Relaxed point defects in Al2Ge2O7 (P-31m)

Each is one defect in a periodic cell, named by the atoms that it adds and removes. Nearby atoms may have rearranged, and its site needn't be the most stable one. Unless it was free, the lattice is the bulk crystal's, which may come from another functional.

One O vacancy (Al16Ge16O55, charge +2), loosely relaxed in r2SCAN:
87
Lattice="-4.8162 -8.3418 0 -9.6323 0 0 0 0 -13.4445" pbc="T T T"
Al -4.749 -5.579 -13.361
Al -9.563 -2.766 -13.385
O -8.005 -5.614 -12.47
O -3.186 -2.723 -12.477
O -10.427 -6.914 -12.392
O -5.729 -6.866 -12.391
O -12.768 -5.655 -12.363
O -10.322 -4.166 -12.413
O -5.507 -4.17 -12.401
O -7.955 -2.679 -12.383
O -0.906 -1.478 -12.417
O -5.611 -1.429 -12.406
O -2.97 -0.002 -12.314
Ge -7.181 -4.184 -11.773
Ge -11.989 -4.147 -11.77
Ge -4.761 -0.004 -11.757
Ge -1.139 -0.008 -11.508
O -7.255 -4.43 -10.084
O -2.39 -3.868 -10.084
O -4.471 -0.033 -10.076
O -0.187 -0.033 -10.092
Ge -7.252 -4.199 -8.362
Ge -2.429 -4.131 -8.365
Ge -4.802 -0.003 -8.353
Ge -0.082 -0.006 -8.32
O -6.51 -0.002 -7.866
O -4.027 -6.893 -7.817
O -11.227 -5.605 -7.824
O -8.925 -4.164 -7.768
O -4.107 -4.17 -7.779
O -6.412 -2.732 -7.814
O -8.842 -1.453 -7.798
O -8.809 -6.894 -7.745
O -6.416 -5.633 -7.724
O -1.599 -2.706 -7.703
O -3.993 -1.446 -7.727
O -1.736 -0.002 -7.707
Al -12.068 -6.949 -6.797
Al -7.251 -1.392 -6.784
Al -7.258 -6.947 -6.665
Al -9.66 -5.557 -6.742
Al -4.841 -5.563 -6.726
Al -9.657 -2.777 -6.707
Al -4.842 -2.784 -6.735
Al -2.441 -1.392 -6.651
O -12.794 -8.339 -5.769
O -10.512 -6.898 -5.743
O -8.099 -5.613 -5.682
O -3.261 -5.632 -5.736
O -10.391 -4.18 -5.673
O -5.574 -4.165 -5.684
O -8.075 -2.71 -5.714
O -3.283 -2.73 -5.668
O -5.695 -1.442 -5.728
O -8.002 -8.338 -5.603
O -5.661 -6.901 -5.644
O -0.843 -1.434 -5.624
Ge -14.419 -8.333 -5.052
Ge -9.705 -8.337 -5.094
Ge -7.252 -4.162 -5.112
Ge -2.44 -4.19 -5.111
O -9.949 -8.313 -3.362
O -7.4 -4.209 -3.39
O -2.61 -4.211 -3.389
O -14.13 -8.297 -3.323
Ge -9.645 -8.34 -1.685
Ge -11.98 -4.157 -1.711
Ge -7.157 -4.198 -1.709
Ge -14.374 -8.336 -1.627
O -6.443 -8.341 -1.087
O -11.079 -5.582 -1.108
O -6.276 -5.62 -1.097
O -6.26 -2.767 -1.118
O -11.097 -2.727 -1.118
O -8.776 -6.929 -1.028
O -3.975 -4.225 -0.984
O -8.791 -4.127 -0.997
O -3.961 -1.416 -1.04
O -11.299 -8.34 -0.931
O -8.728 -1.374 -0.86
O -13.545 -6.978 -0.822
Al -2.36 -1.457 -0.156
Al -7.176 -6.887 -0.142
Al -11.897 -6.806 -0.109
Al -7.082 -1.536 -0.127
Al -9.549 -5.514 -0.007
Al -4.735 -2.828 -0.008

One O vacancy (Al16Ge16O55, charge +1, atomic moments summing to 0.7 μB), loosely relaxed in r2SCAN:
87
Lattice="-4.8162 -8.3418 0 -9.6323 0 0 0 0 -13.4445" pbc="T T T"
Al -4.847 -5.62 -13.324
Al -9.662 -2.724 -13.34
O -3.28 -2.733 -12.452
O -3.197 -0.002 -12.485
O -10.534 -6.906 -12.424
O -5.797 -6.921 -12.375
O -12.849 -5.658 -12.369
O -8.099 -5.607 -12.447
O -10.397 -4.163 -12.408
O -5.582 -4.175 -12.4
O -8.035 -2.68 -12.385
O -5.719 -1.439 -12.434
O -0.975 -1.422 -12.391
Ge -7.254 -4.179 -11.78
Ge -2.434 -4.156 -11.778
Ge -4.859 -0.004 -11.812
Ge -1.124 -0.007 -11.255
O -7.265 -4.37 -10.079
O -2.416 -3.933 -10.08
O -9.346 -0.011 -10.141
O -4.625 -0.026 -10.116
Ge -7.192 -4.183 -8.361
Ge -12.004 -4.15 -8.363
Ge -9.55 -0.004 -8.388
Ge -4.766 -0.003 -8.383
O -13.571 -6.885 -7.766
O -8.744 -6.901 -7.778
O -11.158 -5.61 -7.806
O -4.043 -4.172 -7.758
O -6.343 -2.728 -7.798
O -8.755 -1.459 -7.754
O -3.926 -1.442 -7.766
O -6.45 -0.001 -7.816
O -1.603 -0.001 -7.776
O -6.339 -5.619 -7.744
O -8.86 -4.164 -7.749
O -11.155 -2.721 -7.728
Al -11.999 -6.948 -6.755
Al -7.173 -6.955 -6.724
Al -9.589 -5.562 -6.741
Al -4.773 -5.565 -6.713
Al -9.589 -2.775 -6.699
Al -4.772 -2.779 -6.736
Al -7.183 -1.392 -6.746
Al -2.357 -1.385 -6.714
O -12.723 -8.339 -5.71
O -7.922 -8.339 -5.661
O -10.427 -6.895 -5.732
O -5.606 -6.9 -5.655
O -12.824 -5.621 -5.71
O -8.022 -5.629 -5.704
O -10.327 -4.178 -5.661
O -5.511 -4.165 -5.667
O -8.007 -2.719 -5.693
O -3.206 -2.713 -5.693
O -5.611 -1.446 -5.722
O -10.422 -1.436 -5.642
Ge -14.375 -8.335 -5.051
Ge -9.612 -8.339 -5.1
Ge -12.011 -4.168 -5.097
Ge -7.193 -4.18 -5.098
O -9.861 -8.33 -3.38
O -7.398 -4.223 -3.384
O -2.596 -4.18 -3.383
O -14.185 -8.316 -3.312
Ge -9.67 -8.341 -1.681
Ge -7.24 -4.229 -1.685
Ge -2.428 -4.122 -1.686
Ge -4.836 -8.34 -1.612
O -8.847 -6.883 -1.074
O -11.163 -5.559 -1.114
O -6.37 -5.645 -1.058
O -6.346 -2.787 -1.123
O -11.189 -2.7 -1.074
O -4.032 -1.461 -1.081
O -1.72 0.001 -1.119
O -11.357 -8.341 -0.98
O -4.062 -4.236 -0.991
O -8.878 -4.111 -0.998
O -8.803 -1.376 -0.87
O -13.62 -6.974 -0.843
Al -7.161 -1.538 -0.153
Al -7.263 -6.933 -0.073
Al -11.976 -6.805 -0.14
Al -2.446 -1.41 -0.083
Al -9.63 -5.507 -0.02
Al -4.814 -2.836 -0.021

One Al vacancy (Al15Ge16O56, charge -3), loosely relaxed in r2SCAN:
87
Lattice="-4.8162 -8.3418 0 -9.6323 0 0 0 0 -13.4445" pbc="T T T"
Al -12.19 -6.867 -13.44
Al -9.632 -5.566 -13.443
O -12.819 -8.339 -12.455
O -8.033 -5.588 -12.458
O -3.227 -2.766 -12.464
O -10.463 -6.895 -12.406
O -10.341 -4.166 -12.39
O -8.078 -2.705 -12.394
O -10.477 -1.478 -12.394
O -5.654 -1.447 -12.409
O -3.146 -0.009 -12.412
O -5.772 -6.937 -12.175
O -12.78 -5.705 -12.168
O -5.526 -4.049 -12.176
Ge -4.815 -0.003 -11.855
Ge -4.851 -8.332 -11.814
Ge -12.035 -4.208 -11.812
Ge -7.194 -4.151 -11.815
O -7.544 -4.258 -10.081
O -2.331 -3.842 -10.079
O -9.401 -0.241 -10.08
O -4.805 -0.007 -10.092
Ge -7.242 -4.171 -8.409
Ge -2.397 -4.153 -8.407
Ge -9.622 -0.019 -8.408
Ge -4.813 -0.001 -8.392
O -6.485 -8.332 -7.782
O -3.987 -6.901 -7.761
O -11.213 -5.622 -7.785
O -6.388 -5.608 -7.758
O -4.069 -4.175 -7.757
O -6.378 -2.731 -7.783
O -6.484 -0.001 -7.751
O -8.795 -6.896 -7.749
O -8.89 -4.177 -7.723
O -1.578 -2.723 -7.722
O -8.791 -1.442 -7.722
O -3.98 -1.447 -7.745
Al -12.045 -6.949 -6.725
Al -7.216 -6.948 -6.722
Al -9.63 -5.557 -6.723
Al -4.814 -5.562 -6.723
Al -9.63 -2.782 -6.722
Al -4.815 -2.788 -6.721
Al -7.226 -1.393 -6.723
Al -2.403 -1.393 -6.72
O -12.776 -8.331 -5.663
O -10.466 -6.896 -5.7
O -5.641 -6.901 -5.687
O -8.048 -5.623 -5.662
O -3.241 -5.609 -5.689
O -10.37 -4.178 -5.721
O -5.561 -4.176 -5.686
O -8.051 -2.723 -5.722
O -3.25 -2.731 -5.659
O -5.649 -1.447 -5.695
O -0.838 -1.443 -5.72
O -3.145 0.001 -5.694
Ge -4.815 0.001 -5.052
Ge -12.019 -4.173 -5.037
Ge -7.233 -4.155 -5.037
Ge -9.64 -0.018 -5.038
O -9.634 -8.332 -3.353
O -11.719 -4.274 -3.364
O -7.312 -3.852 -3.365
O -0.228 -0.234 -3.364
Ge -14.412 -8.33 -1.629
Ge -7.23 -4.211 -1.632
Ge -2.437 -4.152 -1.631
Ge -4.817 -0.001 -1.59
O -13.493 -6.935 -1.265
O -6.483 -5.706 -1.272
O -4.105 -4.049 -1.274
O -8.924 -4.168 -1.053
O -11.184 -2.706 -1.057
O -8.787 -1.477 -1.052
O -6.445 -8.339 -0.989
O -8.803 -6.895 -1.034
O -11.232 -5.587 -0.98
O -6.404 -2.766 -0.987
O -3.977 -1.446 -1.04
O -6.487 -0.007 -1.035
Al -7.073 -6.868 -0.001
Al -4.815 -2.957 -0.003
Al -9.632 -2.784 -0.001
Al -7.221 -1.391 0
Al -2.41 -1.392 -0.004

One Al vacancy (Al15Ge16O56, charge -2, atomic moments summing to 0.9 μB), loosely relaxed in r2SCAN:
87
Lattice="-4.8162 -8.3418 0 -9.6323 0 0 0 0 -13.4445" pbc="T T T"
Al -12.176 -6.875 -13.435
Al -7.222 -1.39 -13.443
O -8.034 -5.592 -12.46
O -3.233 -2.767 -12.464
O -12.809 -8.339 -12.448
O -10.457 -6.901 -12.416
O -10.341 -4.167 -12.392
O -8.08 -2.703 -12.395
O -10.478 -1.475 -12.392
O -5.647 -1.458 -12.411
O -3.138 -0.001 -12.41
O -5.773 -6.946 -12.172
O -12.783 -5.703 -12.178
O -5.541 -4.079 -12.214
Ge -12.031 -4.2 -11.804
Ge -7.216 -4.151 -11.805
Ge -4.814 -0.007 -11.842
Ge -0.016 -0.009 -11.8
O -7.513 -4.261 -10.08
O -2.343 -3.856 -10.081
O -9.407 -0.219 -10.076
O -4.804 -0.012 -10.094
Ge -7.238 -4.173 -8.397
Ge -2.398 -4.154 -8.401
Ge -9.622 -0.017 -8.395
Ge -4.813 -0.003 -8.388
O -6.485 -8.335 -7.781
O -8.794 -6.898 -7.753
O -3.985 -6.901 -7.761
O -11.211 -5.622 -7.786
O -6.388 -5.611 -7.757
O -4.069 -4.175 -7.757
O -6.378 -2.731 -7.782
O -6.484 -0.002 -7.753
O -8.891 -4.178 -7.729
O -1.576 -2.723 -7.726
O -8.791 -1.445 -7.725
O -3.979 -1.447 -7.745
Al -7.217 -6.95 -6.722
Al -12.043 -6.949 -6.726
Al -9.63 -5.559 -6.725
Al -4.813 -5.562 -6.723
Al -9.63 -2.783 -6.722
Al -4.813 -2.789 -6.72
Al -7.225 -1.393 -6.723
Al -2.403 -1.394 -6.719
O -12.776 -8.334 -5.664
O -10.465 -6.898 -5.7
O -5.642 -6.901 -5.688
O -8.05 -5.624 -5.663
O -3.239 -5.612 -5.69
O -10.368 -4.179 -5.719
O -5.558 -4.176 -5.686
O -8.052 -2.724 -5.718
O -3.248 -2.732 -5.659
O -5.649 -1.448 -5.692
O -0.837 -1.444 -5.714
O -3.144 -0.001 -5.691
Ge -4.815 0 -5.057
Ge -12.019 -4.175 -5.045
Ge -7.23 -4.158 -5.05
Ge -9.638 -0.015 -5.047
O -9.641 -8.331 -3.351
O -11.735 -4.28 -3.365
O -7.295 -3.872 -3.368
O -0.215 -0.208 -3.364
Ge -9.636 -8.336 -1.603
Ge -7.236 -4.18 -1.644
Ge -2.428 -4.152 -1.643
Ge -9.606 -0.004 -1.638
O -6.481 -5.694 -1.264
O -4.106 -4.038 -1.276
O -13.529 -6.931 -1.224
O -8.922 -4.168 -1.054
O -11.186 -2.704 -1.056
O -11.307 -8.336 -1.03
O -6.449 -8.333 -0.986
O -8.788 -6.888 -1.04
O -11.236 -5.59 -0.983
O -6.401 -2.753 -0.994
O -8.786 -1.477 -1.048
O -3.979 -1.436 -1.03
Al -7.096 -6.88 0.001
Al -9.635 -5.561 0
Al -4.816 -2.937 -0.007
Al -9.634 -2.783 -0.001
Al -2.407 -1.395 -0.003

One Ge vacancy (Al16Ge15O56, charge -4), loosely relaxed in r2SCAN:
87
Lattice="-4.8162 -8.3418 0 -9.6323 0 0 0 0 -13.4445" pbc="T T T"
O -5.653 -6.893 -12.515
O -0.837 -1.451 -12.517
O -7.955 0 -12.517
O -10.477 -6.87 -12.395
O -12.839 -5.557 -12.388
O -8.077 -5.639 -12.394
O -10.342 -4.174 -12.398
O -5.526 -4.166 -12.394
O -8.023 -2.787 -12.399
O -3.259 -2.703 -12.398
O -5.662 -1.472 -12.4
O -3.217 -0.001 -12.392
Ge -7.201 -4.211 -11.815
Ge -2.383 -4.129 -11.814
Ge -4.864 -0.001 -11.815
O -4.815 -8.339 -10.182
O -7.186 -4.235 -10.079
O -2.363 -4.083 -10.079
O -4.908 -0.008 -10.08
Ge 0.001 0.001 -8.533
Ge -7.23 -4.16 -8.372
Ge -2.413 -4.178 -8.373
Ge -4.806 0 -8.373
O -8.794 -6.885 -7.768
O -11.199 -5.623 -7.766
O -8.905 -4.171 -7.764
O -4.088 -4.168 -7.766
O -6.384 -2.716 -7.763
O -3.978 -1.454 -7.764
O -11.279 -8.341 -7.744
O -3.976 -6.886 -7.748
O -6.401 -5.596 -7.747
O -1.585 -2.744 -7.742
O -8.793 -1.452 -7.744
O -1.679 0 -7.747
Al -12.08 -6.973 -6.725
Al -7.185 -6.973 -6.727
Al -9.632 -5.56 -6.725
Al -4.816 -5.606 -6.727
Al -4.816 -2.779 -6.724
Al -9.633 -2.733 -6.723
Al -7.264 -1.366 -6.723
Al -2.368 -1.367 -6.724
O -12.77 -8.34 -5.703
O -7.985 -8.34 -5.708
O -10.47 -6.886 -5.685
O -5.655 -6.887 -5.707
O -8.065 -5.624 -5.686
O -3.231 -5.596 -5.709
O -10.361 -4.172 -5.682
O -5.545 -4.169 -5.686
O -8.048 -2.744 -5.706
O -3.249 -2.716 -5.684
O -5.655 -1.454 -5.683
O -0.84 -1.452 -5.701
Ge -9.642 -8.341 -5.077
Ge -7.219 -4.18 -5.078
Ge -2.404 -4.162 -5.077
Ge -4.817 -8.34 -4.915
O -2.465 -4.259 -3.371
O -7.27 -4.093 -3.371
O -4.716 0.001 -3.371
O -4.817 -8.337 -3.265
Ge -9.582 -8.341 -1.636
Ge -2.432 -4.213 -1.636
Ge -7.247 -4.13 -1.636
O -11.23 -8.341 -1.06
O -8.785 -6.869 -1.052
O -11.188 -5.639 -1.052
O -6.424 -5.555 -1.054
O -8.922 -4.176 -1.055
O -1.608 -2.786 -1.062
O -6.37 -2.703 -1.055
O -3.97 -1.472 -1.054
O -4.105 -4.168 -1.05
O -3.978 -6.891 -0.931
O -8.795 -1.45 -0.938
O -1.674 0.001 -0.932
Al -12.061 -6.964 -0.002
Al -7.201 -6.965 0
Al -9.632 -5.561 -0.002
Al -4.815 -5.588 0.001
Al -9.631 -2.754 -0.005
Al -4.815 -2.781 -0.003
Al -7.247 -1.376 -0.007
Al -2.384 -1.378 -0.004
Ge -9.63 -0.001 -0.003

One interstitial O atom (Al16Ge16O57, charge -2), loosely relaxed in r2SCAN:
89
Lattice="-4.8162 -8.3418 0 -9.6323 0 0 0 0 -13.4445" pbc="T T T"
Al -11.983 -6.962 -13.402
Al -9.62 -5.588 -13.436
Al -4.803 -2.748 -13.433
Al -7.167 -1.374 -13.402
O -8.044 -8.339 -12.574
O -12.786 -8.34 -12.421
O -10.405 -6.909 -12.421
O -5.648 -6.894 -12.43
O -12.866 -5.622 -12.405
O -8.035 -5.605 -12.435
O -10.349 -4.161 -12.411
O -5.533 -4.175 -12.403
O -8.05 -2.715 -12.41
O -3.218 -2.731 -12.431
O -10.464 -1.443 -12.432
O -5.587 -1.427 -12.421
Ge -4.82 -8.34 -11.808
Ge -12.024 -4.172 -11.813
Ge -7.21 -4.165 -11.813
Ge -9.621 -8.338 -11.473
O -8.439 -8.326 -10.083
O -7.255 -4.164 -10.096
O -2.413 -4.18 -10.095
O -6.051 -0.006 -10.109
O -0.03 -0.003 -10.096
Ge -9.685 -8.337 -8.72
Ge -4.85 -8.339 -8.383
Ge -7.282 -4.172 -8.378
Ge -2.463 -4.164 -8.378
O -6.515 -8.339 -7.764
O -8.901 -6.909 -7.769
O -4.022 -6.891 -7.766
O -11.269 -5.604 -7.754
O -6.439 -5.622 -7.787
O -8.956 -4.162 -7.781
O -4.14 -4.174 -7.79
O -6.454 -2.73 -7.76
O -1.622 -2.714 -7.784
O -8.839 -1.443 -7.763
O -4.084 -1.425 -7.775
O -11.26 -8.338 -7.616
Al -7.321 -6.962 -6.788
Al -9.686 -5.589 -6.754
Al -4.87 -2.746 -6.761
Al -2.505 -1.373 -6.789
Al -12.06 -6.974 -6.73
Al -4.87 -5.565 -6.74
Al -9.686 -2.77 -6.735
Al -7.244 -1.361 -6.731
O -12.847 -8.338 -5.677
O -8.014 -8.339 -5.699
O -5.725 -6.887 -5.705
O -8.105 -5.605 -5.714
O -3.3 -5.618 -5.695
O -10.414 -4.165 -5.705
O -5.597 -4.169 -5.714
O -8.114 -2.716 -5.693
O -3.29 -2.731 -5.721
O -0.909 -1.447 -5.7
O -10.527 -6.844 -5.615
O -5.71 -1.491 -5.619
Ge -9.696 -8.339 -5.107
Ge -4.891 -8.337 -5.097
Ge -7.267 -4.164 -5.1
Ge -2.453 -4.171 -5.1
O -4.835 -8.333 -3.374
O -7.239 -4.17 -3.375
O -2.439 -4.163 -3.375
O -4.839 -0.001 -3.373
Ge -14.414 -8.338 -1.65
Ge -9.609 -8.34 -1.639
Ge -7.22 -4.172 -1.649
Ge -2.406 -4.165 -1.649
O -6.458 -8.339 -1.072
O -8.778 -6.846 -1.13
O -6.374 -5.619 -1.052
O -11.191 -2.717 -1.056
O -3.961 -1.492 -1.128
O -11.291 -8.339 -1.044
O -13.579 -6.889 -1.043
O -11.199 -5.606 -1.033
O -8.892 -4.166 -1.041
O -4.075 -4.171 -1.034
O -6.382 -2.732 -1.031
O -8.763 -1.447 -1.046
Al -7.243 -6.974 -0.018
Al -4.803 -5.566 -0.009
Al -9.619 -2.77 -0.013
Al -2.427 -1.362 -0.018

One interstitial O atom (Al16Ge16O57, charge -1, atomic moments summing to 0.9 μB), loosely relaxed in r2SCAN:
89
Lattice="-4.8162 -8.3418 0 -9.6323 0 0 0 0 -13.4445" pbc="T T T"
Al -11.997 -6.957 -13.425
Al -7.18 -1.38 -13.426
O -8.002 -8.339 -12.543
O -12.766 -8.34 -12.404
O -10.41 -6.9 -12.425
O -5.643 -6.894 -12.43
O -12.858 -5.622 -12.408
O -8.033 -5.612 -12.435
O -10.347 -4.166 -12.416
O -5.531 -4.17 -12.406
O -8.042 -2.715 -12.414
O -3.216 -2.724 -12.431
O -10.459 -1.443 -12.433
O -5.594 -1.435 -12.423
Ge -14.444 -8.34 -11.813
Ge -12.021 -4.169 -11.813
Ge -7.208 -4.168 -11.813
Ge -9.608 -8.338 -11.636
O -8.592 -8.328 -10.089
O -12.04 -4.179 -10.095
O -7.261 -4.164 -10.096
O -5.894 -0.001 -10.102
O -0.039 -0.005 -10.096
Ge -9.695 -8.337 -8.554
Ge -4.862 -8.339 -8.377
Ge -7.284 -4.168 -8.377
Ge -2.464 -4.167 -8.377
O -6.538 -8.339 -7.781
O -8.893 -6.9 -7.765
O -4.028 -6.893 -7.767
O -11.271 -5.611 -7.754
O -6.447 -5.622 -7.784
O -8.958 -4.166 -7.776
O -4.142 -4.169 -7.788
O -6.456 -2.723 -7.762
O -1.629 -2.714 -7.78
O -8.845 -1.442 -7.762
O -4.076 -1.434 -7.77
O -11.302 -8.338 -7.648
Al -7.307 -6.957 -6.764
Al -2.491 -1.378 -6.765
Al -12.079 -6.961 -6.714
Al -9.694 -5.574 -6.737
Al -4.874 -5.562 -6.741
Al -9.69 -2.773 -6.734
Al -4.878 -2.761 -6.745
Al -7.263 -1.374 -6.714
O -12.846 -8.338 -5.678
O -8.018 -8.339 -5.702
O -5.722 -6.891 -5.707
O -8.113 -5.61 -5.707
O -3.307 -5.614 -5.693
O -10.421 -4.163 -5.701
O -5.606 -4.172 -5.712
O -8.121 -2.72 -5.69
O -3.298 -2.727 -5.715
O -0.906 -1.443 -5.701
O -10.529 -6.858 -5.632
O -5.713 -1.478 -5.637
Ge -9.696 -8.34 -5.098
Ge -4.888 -8.337 -5.092
Ge -7.273 -4.167 -5.095
Ge -2.46 -4.168 -5.095
O -4.832 -8.33 -3.374
O -7.234 -4.17 -3.375
O -2.443 -4.164 -3.375
O -4.84 -0.003 -3.373
Ge -14.416 -8.338 -1.656
Ge -12.032 -4.168 -1.655
Ge -7.213 -4.169 -1.655
Ge -9.61 -8.34 -1.648
O -6.459 -8.339 -1.072
O -8.776 -6.859 -1.114
O -6.366 -5.615 -1.055
O -11.184 -2.721 -1.06
O -3.959 -1.479 -1.111
O -11.286 -8.339 -1.04
O -13.581 -6.892 -1.04
O -11.192 -5.61 -1.039
O -8.883 -4.164 -1.046
O -4.066 -4.173 -1.036
O -6.374 -2.727 -1.036
O -8.765 -1.443 -1.045
Al -7.225 -6.962 -0.034
Al -9.611 -5.574 -0.009
Al -4.798 -5.563 -0.008
Al -9.614 -2.773 -0.014
Al -4.795 -2.762 -0.004
Al -2.409 -1.374 -0.034

One interstitial Al atom (Al17Ge16O56, charge +3), loosely relaxed in r2SCAN:
89
Lattice="-4.8162 -8.3418 0 -9.6323 0 0 0 0 -13.4445" pbc="T T T"
Al -7.244 -6.949 -13.357
Al -9.599 -2.782 -13.386
Al -4.813 -2.828 -13.389
Al -2.403 -1.407 -13.285
O -5.537 -4.218 -12.389
O -8.03 -2.712 -12.411
O -5.658 -1.464 -12.367
O -12.672 -8.25 -12.349
O -10.61 -6.88 -12.332
O -5.64 -6.902 -12.341
O -12.828 -5.775 -12.34
O -8.088 -5.624 -12.347
O -10.361 -4.191 -12.349
O -3.243 -2.759 -12.198
O -10.441 -1.458 -12.195
O -3.157 -0.008 -12.182
Ge -14.404 -8.327 -11.768
Ge -12.025 -4.233 -11.768
Ge -7.216 -4.172 -11.772
Ge -4.863 -0.01 -11.767
Al -12.035 -6.97 -10.898
O -10.423 -7.978 -10.133
O -13.701 -7.875 -10.135
O -11.985 -5.062 -10.135
O -7.173 -3.977 -10.082
Ge -14.293 -8.274 -8.389
Ge -9.774 -8.283 -8.389
Ge -12.032 -4.35 -8.389
Ge -7.213 -4.168 -8.373
O -6.405 -8.332 -8.028
O -11.211 -2.812 -8.02
O -4.034 -1.417 -8.014
O -8.815 -6.889 -7.877
O -4.078 -4.213 -7.854
O -6.357 -5.625 -7.818
O -8.896 -4.202 -7.8
O -6.395 -2.717 -7.751
O -8.754 -1.45 -7.847
O -11.371 -8.332 -7.663
O -13.539 -6.855 -7.68
O -11.183 -5.713 -7.681
Al -2.4 -1.405 -6.986
Al -7.203 -6.962 -6.846
Al -9.628 -2.806 -6.824
Al -4.816 -2.782 -6.808
Al -9.61 -5.577 -6.699
Al -4.813 -5.561 -6.694
Al -7.222 -1.415 -6.664
Al -12.031 -6.964 -6.536
O -3.216 -2.707 -5.89
O -0.863 -1.459 -5.896
O -3.12 -0.039 -5.906
O -5.665 -6.943 -5.744
O -8.028 -5.646 -5.749
O -10.382 -4.151 -5.732
O -5.542 -4.167 -5.714
O -8.078 -2.749 -5.703
O -5.598 -1.456 -5.699
O -10.407 -6.926 -5.603
O -3.24 -5.578 -5.6
O -8.001 -0.041 -5.589
Ge -7.219 -4.194 -5.103
Ge -2.408 -4.08 -5.096
Ge -0.086 -0.07 -5.096
Ge -4.703 -0.046 -5.091
O -7.246 -4.284 -3.377
O -2.461 -3.79 -3.372
O -0.33 -0.252 -3.374
O -4.405 -0.099 -3.367
Ge -7.222 -4.196 -1.669
Ge -2.379 -4.081 -1.679
Ge -4.72 -0.078 -1.677
Ge -0.106 -0.046 -1.681
O -4.032 -6.932 -1.097
O -11.191 -5.576 -1.093
O -6.432 -0.048 -1.107
O -6.417 -5.647 -0.997
O -8.887 -4.165 -1.011
O -6.357 -2.759 -1.039
O -8.847 -6.974 -0.881
O -3.989 -4.205 -0.912
O -1.563 -2.709 -0.884
O -3.948 -1.48 -0.889
O -8.823 -1.381 -0.923
O -1.695 -0.025 -0.871
Al -12.036 -6.968 -0.293
Al -4.844 -5.596 -0.013
Al -9.626 -5.538 -0.002
Al -7.187 -1.427 -0.034

One interstitial Al atom (Al17Ge16O56, charge +2, atomic moments summing to 0.7 μB), loosely relaxed in r2SCAN:
89
Lattice="-4.8162 -8.3418 0 -9.6323 0 0 0 0 -13.4445" pbc="T T T"
Al -7.244 -6.979 -13.382
Al -4.87 -5.637 -13.436
Al -9.627 -2.795 -13.432
Al -4.837 -2.849 -13.388
Al -7.233 -1.427 -13.418
Al -2.409 -1.435 -13.372
O -5.657 -6.951 -12.395
O -8.11 -5.652 -12.377
O -10.376 -4.215 -12.389
O -5.554 -4.24 -12.381
O -8.063 -2.748 -12.393
O -10.484 -1.518 -12.404
O -12.754 -8.276 -12.315
O -10.629 -6.916 -12.298
O -12.826 -5.769 -12.309
O -3.268 -2.771 -12.25
O -5.668 -1.488 -12.344
O -3.164 -0.037 -12.243
Ge -12.025 -4.21 -11.771
Ge -7.238 -4.208 -11.785
Ge -4.847 -0.042 -11.759
Ge -0.117 -0.066 -11.552
Al -12.077 -7 -10.938
O -10.334 -8.005 -10.119
O -11.948 -4.958 -10.127
O -7.193 -4.185 -10.083
O -13.494 -7.67 -10.017
Ge -9.734 -8.267 -8.391
Ge -14.246 -8.218 -8.423
Ge -12.015 -4.308 -8.397
Ge -7.198 -4.164 -8.367
O -6.361 -8.297 -7.984
O -11.193 -2.777 -7.997
O -3.997 -1.397 -7.997
O -8.788 -6.872 -7.851
O -8.744 -1.415 -7.85
O -6.34 -5.601 -7.773
O -8.882 -4.179 -7.8
O -4.057 -4.189 -7.839
O -6.372 -2.699 -7.791
O -11.34 -8.305 -7.675
O -11.17 -5.681 -7.689
O -13.546 -6.837 -7.589
Al -2.37 -1.375 -6.966
Al -7.178 -6.944 -6.815
Al -9.61 -2.774 -6.831
Al -4.795 -2.762 -6.817
Al -9.597 -5.555 -6.704
Al -4.798 -5.54 -6.659
Al -7.21 -1.387 -6.697
Al -12.019 -6.942 -6.545
O -3.2 -2.679 -5.868
O -0.842 -1.442 -5.864
O -3.105 -0.02 -5.869
O -5.666 -6.911 -5.687
O -8.024 -5.622 -5.726
O -10.361 -4.124 -5.738
O -5.528 -4.133 -5.706
O -8.055 -2.727 -5.733
O -5.588 -1.442 -5.731
O -10.396 -6.9 -5.619
O -3.221 -5.557 -5.604
O -7.967 -0.03 -5.598
Ge -7.207 -4.164 -5.104
Ge -2.388 -4.07 -5.108
Ge -4.714 -0.029 -5.103
Ge -0.048 -0.043 -5.094
O -7.228 -4.155 -3.377
O -2.463 -3.958 -3.382
O -0.188 -0.174 -3.372
O -4.579 -0.093 -3.371
Ge -7.231 -4.192 -1.663
Ge -2.416 -4.153 -1.683
Ge -4.766 -0.092 -1.667
Ge -0.098 -0.066 -1.661
O -4.041 -6.941 -1.089
O -11.223 -5.629 -1.065
O -6.431 -5.653 -1.018
O -8.905 -4.193 -1.032
O -6.385 -2.764 -0.999
O -1.592 -2.755 -0.977
O -8.803 -1.431 -0.984
O -6.454 -0.067 -1.05
O -1.745 -0.037 -0.98
O -8.866 -6.988 -0.903
O -4.028 -4.239 -0.917
O -3.983 -1.508 -0.926
Al -12.084 -7.009 -0.24
Al -9.646 -5.562 -0.014
